Tetragonal Zr3BC3 from first principles

Zr3BC3 was built from Sc3BC3 (P4/mmm; itself a constructed crystal) by replacing Sc by Zr.

Method
PBEsol: plane-wave DFT (our DFT code), gave the structure
HSE06: hybrid DFT (our DFT code), relaxed for itself

Computing times, on virtual CPUs of a shared AMD EPYC server
Method | k-points | One run
PBEsol (our DFT code) | 11×11×5 | 21 s on 1 CPU
r2SCAN (our DFT code) | 11×11×5 | 37 s on 1 CPU
MS-B86bl (VASP) | 11×11×5 | not given
HSE06 (our DFT code) | 9×9×4 | 46 s on 2 CPUs
HISS (our DFT code) | 9×9×4 | 42 s on 2 CPUs
One run is the wall time to compute the 7-atom cell from scratch, at fixed geometry with those k-points, plus any analysis of its bands, orbitals and charges, which differs between methods.

The formation energy's elemental references include diamond-cubic C. The resistivity is only the part that phonons cause in a perfect, ordered crystal, by the Boltzmann equation with harmonic phonons and no thermal expansion. In tests, half of 74 compounds measured 1.1 to 2 times r2SCAN's value, or 1.2 to 2.1 times PBEsol's, in part from their defects. A quarter measured more, carbides often several times as much, and a few about a third less than was computed. The mean over directions is the inverse of the mean conductivity, and is near a polycrystal's value. HSE06 tends to make a metal's bands too wide and its moments too large, so a GGA is often nearer to measurement.

Structure
data_Zr3BC3
_symmetry_space_group_name_H-M 'P4/mmm'
_symmetry_Int_Tables_number 123
_cell_length_a 3.31
_cell_length_b 3.31
_cell_length_c 7.719
_cell_angle_alpha 90
_cell_angle_beta 90
_cell_angle_gamma 90
loop_
_atom_site_label
_atom_site_fract_x
_atom_site_fract_y
_atom_site_fract_z
B1 0 0 0.5
C1 0.5 0.5 0
C2 0 0 0.304
Zr1 0 0 0
Zr2 0.5 0.5 0.2877

Properties
Property | Method and value
Formation energy (eV/atom) | PBEsol gives −0.799, HSE06 gives −0.860
Volume per atom (Å³) | PBEsol gives 12.08, HSE06 gives 12.22
Resistivity from phonons at 300 K (mean over directions), in μΩ cm | PBEsol gives 28.6
Bulk modulus (GPa) | PBEsol gives 212, HSE06 gives 216

It has no band gap in PBEsol, and the states at the Fermi level are mainly Zr d. It has none in HSE06 or HISS either.

Stability
At 0 K, PBEsol finds no imaginary vibration in a supercell of 224 atoms.